Relaxed structures from a DFT study of these cases:
- bis(ethylcyclopentadienyl)ruthenium adsorbed on a full inhibitor layer of butyltrihydroxysilane (bound by Si(nBu)(OH)3 → SiC4H11O3* + H*; 2.8 per nm²) on methylated amorphous SiO2 (a model of SiOCH), with 2.8 Si-CH3 and 1.4 OH per nm²
- the reaction [C4H10O3Si]H* + Ru(EtCp)2 → [C4H10O3Si]Ru(EtCp)* + EtCpH (Ru(EtCp)2 = bis(ethylcyclopentadienyl)ruthenium) at a full inhibitor layer of butyltrihydroxysilane (bound by Si(nBu)(OH)3 → SiC4H11O3* + H*; 2.8 per nm²) on methylated amorphous SiO2 (a model of SiOCH), with 2.8 Si-CH3 and 1.4 OH per nm²
- the reaction O-H* + Ru(EtCp)2 → O-Ru(EtCp)* + EtCpH (Ru(EtCp)2 = bis(ethylcyclopentadienyl)ruthenium) at a full inhibitor layer of butyltrihydroxysilane (bound by Si(nBu)(OH)3 → SiC4H11O3* + H*; 2.8 per nm²) on methylated amorphous SiO2 (a model of SiOCH), with 2.8 Si-CH3 and 1.4 OH per nm²
- bis(ethylcyclopentadienyl)ruthenium adsorbed on a full inhibitor layer of butyltrihydroxysilane (bound by Si(nBu)(OH)3 → SiC4H11O3* + H*; 2.8 per nm²), less one molecule per cell, on methylated amorphous SiO2 (a model of SiOCH), with 2.8 Si-CH3 and 1.4 OH per nm²
- the reaction [C4H10O3Si]H* + Ru(EtCp)2 → [C4H10O3Si]Ru(EtCp)* + EtCpH (Ru(EtCp)2 = bis(ethylcyclopentadienyl)ruthenium) at a full inhibitor layer of butyltrihydroxysilane (bound by Si(nBu)(OH)3 → SiC4H11O3* + H*; 2.8 per nm²), less one molecule per cell, on methylated amorphous SiO2 (a model of SiOCH), with 2.8 Si-CH3 and 1.4 OH per nm²
- the reaction O-H* + Ru(EtCp)2 → O-Ru(EtCp)* + EtCpH (Ru(EtCp)2 = bis(ethylcyclopentadienyl)ruthenium) at a full inhibitor layer of butyltrihydroxysilane (bound by Si(nBu)(OH)3 → SiC4H11O3* + H*; 2.8 per nm²), less one molecule per cell, on methylated amorphous SiO2 (a model of SiOCH), with 2.8 Si-CH3 and 1.4 OH per nm²

They can include metastable forms and reference structures, such as a clean host or a free molecule. Learned potentials proposed many of the starting structures, and made any amorphous part.

A slab (C30H74O65RuSi32), relaxed in r2SCAN+rVV10 with the first 34 atoms held:
202
Lattice="12.0481 0 0 -0.1842 12.0409 0 0 0 30" pbc="T T F"
H 6.495 8.504 6
H 1.397 2.37 6.221
H 5.891 4.253 6.189
H 11.44 11.547 6.236
O 0.269 11.591 6.618
O 0.771 2.226 6.933
O 8.161 3.645 7.092
H 10.633 4.226 7.212
Si 6.606 3.958 7.436
Si 6.571 8.685 7.449
Si 0.771 0.764 7.654
O 7.192 10.182 7.744
H 2.94 4.14 7.884
Si 9.444 3.98 8.027
O 5.941 2.668 8.148
O 7.549 7.546 8.092
O 5.076 8.57 8.086
O 2.237 0.405 8.21
O 6.488 5.182 8.481
O 9.145 0.083 8.704
O 11.695 0.874 8.784
O 9.067 5.368 8.81
O 3.884 10.753 8.875
O 9.703 2.679 8.951
Si 7.654 6.183 8.968
Si 7.948 10.878 9.001
Si 3.326 0.06 9.346
Si 10.2 1.178 9.301
Si 4.285 9.267 9.312
O 8.806 9.659 9.647
O 2.968 8.441 9.835
O 6.863 11.426 10.101
O 5.329 9.28 10.562
O 2.308 11.819 10.685
Si 2.953 4.279 9.356
O 3.013 5.875 9.486
O 4.478 1.146 9.649
Si 5.332 2.511 9.634
O 4.318 3.701 10.001
O 1.727 3.623 10.221
O 7.36 6.486 10.514
Si 2.931 7.022 10.592
O 6.575 2.64 10.655
O 10.239 1.061 10.918
Si 9.251 9.54 11.207
O 1.543 6.825 11.368
O 10.779 9.99 11.359
O 4.249 7.019 11.551
O 11.68 3.054 11.717
Si 1.234 3.24 11.732
Si 7.113 11.55 11.709
O 9.001 3.22 11.827
O 9.091 8.015 11.754
Si 7.519 2.517 11.947
Si 7.774 7.082 11.945
Si 5.083 8.376 11.912
Si 10.328 2.237 12.041
O 7.866 0.958 12.136
O 8.227 10.446 12.067
Si 2.005 0.243 12.155
O 1.984 1.885 12.25
H 10.913 6.802 12.374
O 0.321 11.771 12.418
O 6.522 7.934 12.534
H 8.575 5.089 12.557
O 11.404 6.017 12.645
O 1.519 4.526 12.727
Si 0.974 6.079 12.683
Si 11.547 10.411 12.731
O 5.839 11.405 12.697
O 4.165 9.223 12.903
O 8.167 5.875 12.96
O 0.522 9.187 13.06
O 2.786 11.549 13.227
O 6.8 3.116 13.252
O 10.318 1.686 13.556
O 1.537 6.93 13.949
Si 3.484 10.263 13.935
O 10.448 10.617 13.852
Si 1.169 8.466 14.357
Si 5.933 11.611 14.35
H 7.617 9.869 14.546
H 8.835 5.697 14.564
H 1.764 4.311 14.733
O 6.015 1.133 14.778
Si 6.815 2.55 14.794
O 2.461 9.34 14.779
H 10.425 10.446 14.83
H 8.336 11.443 14.753
O 4.614 10.849 14.923
C 7.455 10.849 14.991
Si 9.959 2.011 15.118
H 7.332 7.907 15.219
O 8.358 2.293 15.261
H 10.295 4.191 15.503
H 6.288 4.789 15.506
O 9.134 5.464 15.465
O 10.785 3.341 15.57
O 2.121 4.333 15.627
O 0.151 8.491 15.593
H 4.895 3.73 15.742
H 1.103 1.763 15.848
C 5.982 3.799 15.849
H 0.532 11.133 16.02
O 10.398 0.828 16.098
H 7.405 10.733 16.073
C 7.3 7.53 16.242
H 6.406 6.913 16.337
C 1.712 1.056 16.387
O 10.083 10.374 16.37
C 1.36 11.684 16.44
O 0.23 6.068 16.516
H 4.104 6.304 16.613
Si 8.805 6.554 16.651
H 2.775 7.416 16.794
O 10.084 7.564 16.81
Si 11.722 7.552 16.84
H 9.928 9.502 16.752
H 6.238 3.717 16.907
Si 1.343 4.94 16.916
H 7.182 8.388 16.908
C 2.877 1.353 17.155
H 11.897 3.331 17.179
C 2.394 11.104 17.218
H 3.291 2.339 17.299
Si 10.138 11.748 17.315
C 3.442 6.754 17.361
H 2.558 10.051 17.381
H 8.776 3.068 17.61
C 3.427 0.127 17.66
O 0.509 3.789 17.73
H 5.213 11.448 17.671
H 4.775 8.391 17.766
H 7.67 11.914 17.761
H 5.673 1.838 17.935
C 2.633 5.637 18.041
O 8.581 5.718 18.014
C 4.249 7.613 18.332
O 11.357 11.695 18.312
C 8.588 11.811 18.35
H 3.302 4.833 18.369
C 0.216 8.276 18.434
C 4.547 11.982 18.363
Ru 1.411 0.444 18.502
O 9.223 3.182 18.454
H 5.952 6.277 18.544
H 1.301 8.266 18.546
H -0.11 9.322 18.492
H 8.494 9.649 18.584
C 5.395 1.236 18.802
H 11.49 4.644 18.843
H 2.145 6.012 18.95
H 8.832 0.657 18.991
H 3.557 8.134 19.001
Si 9.272 4.696 19.097
C 5.24 6.82 19.17
C 8.548 10.545 19.22
H 4.411 11.307 19.213
H 11.828 7.716 19.265
H 6.303 1.037 19.369
H 4.731 1.841 19.425
O 10.817 5.109 19.381
H 11.705 2.587 19.574
H 2.302 2.833 19.712
H 6.414 4.292 19.745
H 6.454 10.387 19.701
H 4.726 6.09 19.8
H 5.813 7.473 19.83
H 9.499 10.461 19.758
C 0.327 1.823 19.928
H 2.658 9.846 19.943
C 1.726 1.964 19.995
C 7.409 10.47 20.231
H 11.073 0.154 20.414
C 2.251 0.712 20.468
H 3.296 0.483 20.614
H 7.174 2.964 20.59
H 7.709 8.362 20.625
C 6.979 4.04 20.651
C 8.313 4.793 20.674
H 0.246 9.9 20.745
C 0.975 11.878 20.681
C 11.951 0.671 20.799
H 7.368 11.406 20.801
H 4.204 3.885 20.934
H 8.138 5.854 20.892
C 2.385 9.801 21
C 7.583 9.293 21.183
C 1.045 10.486 21.211
H 2.349 8.752 21.3
H 8.939 4.421 21.493
H 3.181 10.284 21.572
H 11.753 0.977 21.84
H 4.913 2.521 21.799
C 4.771 3.604 21.827
H 6.726 9.172 21.849
H 8.474 9.423 21.801
C 6.108 4.332 21.868
H 5.939 5.413 21.931
H 0.804 10.51 22.284
H 4.153 3.837 22.696
H 6.656 4.056 22.776

A slab (C23H64O65RuSi32), relaxed in r2SCAN+rVV10 with the first 34 atoms held:
185
Lattice="12.0481 0 0 -0.1842 12.0409 0 0 0 30" pbc="T T F"
H 6.495 8.504 6
H 1.397 2.37 6.221
H 5.891 4.253 6.189
H 11.44 11.547 6.236
O 0.269 11.591 6.618
O 0.771 2.226 6.933
O 8.161 3.645 7.092
H 10.633 4.226 7.212
Si 6.606 3.958 7.436
Si 6.571 8.685 7.449
Si 0.771 0.764 7.654
O 7.192 10.182 7.744
H 2.94 4.14 7.884
Si 9.444 3.98 8.027
O 5.941 2.668 8.148
O 7.549 7.546 8.092
O 5.076 8.57 8.086
O 2.237 0.405 8.21
O 6.488 5.182 8.481
O 9.145 0.083 8.704
O 11.695 0.874 8.784
O 9.067 5.368 8.81
O 3.884 10.753 8.875
O 9.703 2.679 8.951
Si 7.654 6.183 8.968
Si 7.948 10.878 9.001
Si 3.326 0.06 9.346
Si 10.2 1.178 9.301
Si 4.285 9.267 9.312
O 8.806 9.659 9.647
O 2.968 8.441 9.835
O 6.863 11.426 10.101
O 5.329 9.28 10.562
O 2.308 11.819 10.685
Si 2.959 4.282 9.355
O 3.002 5.877 9.494
O 4.468 1.15 9.649
Si 5.324 2.511 9.621
O 4.327 3.709 10.002
O 1.742 3.609 10.214
O 7.368 6.462 10.525
O 6.6 2.615 10.585
Si 2.929 7.026 10.6
O 10.242 1.089 10.918
Si 9.25 9.528 11.213
O 1.546 6.834 11.389
O 10.772 9.961 11.457
O 4.249 7.023 11.553
O 11.665 3.12 11.651
Si 1.226 3.247 11.719
O 9.08 8.003 11.746
Si 7.131 11.555 11.712
O 8.959 3.262 11.794
Si 7.493 2.524 11.904
Si 5.083 8.381 11.916
Si 10.31 2.314 11.988
Si 7.766 7.071 11.96
O 7.869 0.974 12.122
O 8.26 10.466 12.073
Si 2.006 0.226 12.157
O 1.933 1.87 12.249
H 10.94 6.808 12.45
O 6.52 7.943 12.529
O 0.344 11.713 12.468
O 1.538 4.517 12.724
H 8.565 5.117 12.686
O 11.432 6.02 12.708
Si 1.003 6.076 12.71
O 5.894 11.368 12.733
Si 11.558 10.371 12.819
O 4.171 9.224 12.914
O 8.141 5.916 13.038
O 6.655 3.105 13.141
O 0.493 9.127 13.176
O 2.824 11.548 13.203
O 10.315 1.816 13.513
Si 3.506 10.273 13.949
O 1.602 6.901 13.977
O 10.502 10.603 14.001
Si 1.227 8.422 14.44
Si 5.993 11.552 14.389
H 7.423 9.627 14.648
Si 6.713 2.603 14.702
O 6.15 1.084 14.781
H 1.94 4.443 14.832
H 8.827 5.91 14.826
O 2.49 9.356 14.808
H 8.385 11.089 14.837
O 4.627 10.863 14.938
H 2.536 1.936 14.979
Si 9.846 2.143 15.034
H 10.719 10.627 14.952
O 8.29 2.602 15.116
C 7.424 10.635 15.071
H 0.877 11.724 15.291
H 4.714 3.808 15.459
H 6.176 4.795 15.517
O 10.71 3.388 15.633
H 10.242 4.259 15.585
O 9.221 5.572 15.646
C 5.775 3.797 15.718
O 2.338 4.465 15.708
O 0.297 8.371 15.739
C 2.574 1.265 15.825
O 10.042 0.825 15.894
C 1.796 0.06 15.99
H 7.323 10.551 16.155
H 7.233 7.806 16.594
H 5.878 3.603 16.787
O 0.369 5.951 16.774
O 10.786 10.708 16.84
C 3.387 1.424 16.981
H 11.757 3.39 17.014
Si 1.46 4.762 17.043
Si 11.93 7.477 17.033
Si 9.174 6.369 17.088
O 10.299 7.556 17.087
H 10.336 9.91 17.138
H 4.07 2.236 17.169
H 8.136 3.101 17.222
C 1.952 11.517 17.25
Si 10.378 0.138 17.35
H 4.371 5.895 17.288
H 3.09 7.074 17.32
H 6.756 6.321 17.427
C 7.514 7.106 17.385
Ru 1.298 1.389 17.48
O 0.561 3.449 17.507
H 1.545 10.607 17.659
H 7.773 11.952 17.673
C 3.094 0.344 17.881
C 3.607 6.331 17.94
O 11.432 1.063 18.118
O 7.922 3.264 18.149
O 9.636 5.277 18.184
H 7.487 7.647 18.333
C 8.638 11.948 18.346
C 2.639 5.219 18.378
C 0.541 8.188 18.597
H 1.625 8.311 18.578
H 8.781 9.792 18.641
H 3.191 4.332 18.704
H 4.954 7.812 18.72
H 0.093 9.166 18.782
H 8.703 0.799 18.971
H 10.718 2.335 18.959
Si 9.076 4.001 19.069
C 4.277 7.045 19.111
H 4.255 11.329 19.108
C 3.712 0.103 19.22
H 5.243 1.647 19.201
H 2.055 5.545 19.247
H 6.475 10.405 19.21
C 8.599 10.7 19.234
H 5.738 5.479 19.446
H 0.286 7.539 19.438
O 10.279 3.031 19.505
H 3.516 7.575 19.696
C 4.407 1.316 19.823
H 3.71 2.152 19.931
H 2.758 11.766 19.901
C 5.042 6.096 20.021
C 7.266 10.537 19.959
H 9.41 10.746 19.971
H 7.488 8.43 20.449
H 7.779 5.557 20.461
H 7.033 11.471 20.483
H 6.466 3.442 20.586
C 8.287 4.603 20.628
H 4.371 5.417 20.552
H 4.807 1.084 20.81
H 5.617 6.642 20.771
C 7.252 9.376 20.944
H 7.808 2.617 21.346
C 7.319 3.595 21.257
H 9.105 4.814 21.328
H 6.276 9.265 21.42
H 7.994 9.524 21.732
H 4.895 3.008 22.554
C 6.809 4.021 22.629
H 6.376 5.025 22.554
C 5.777 3.057 23.197
H 6.186 2.045 23.27
H 7.66 4.107 23.314
H 5.448 3.355 24.193
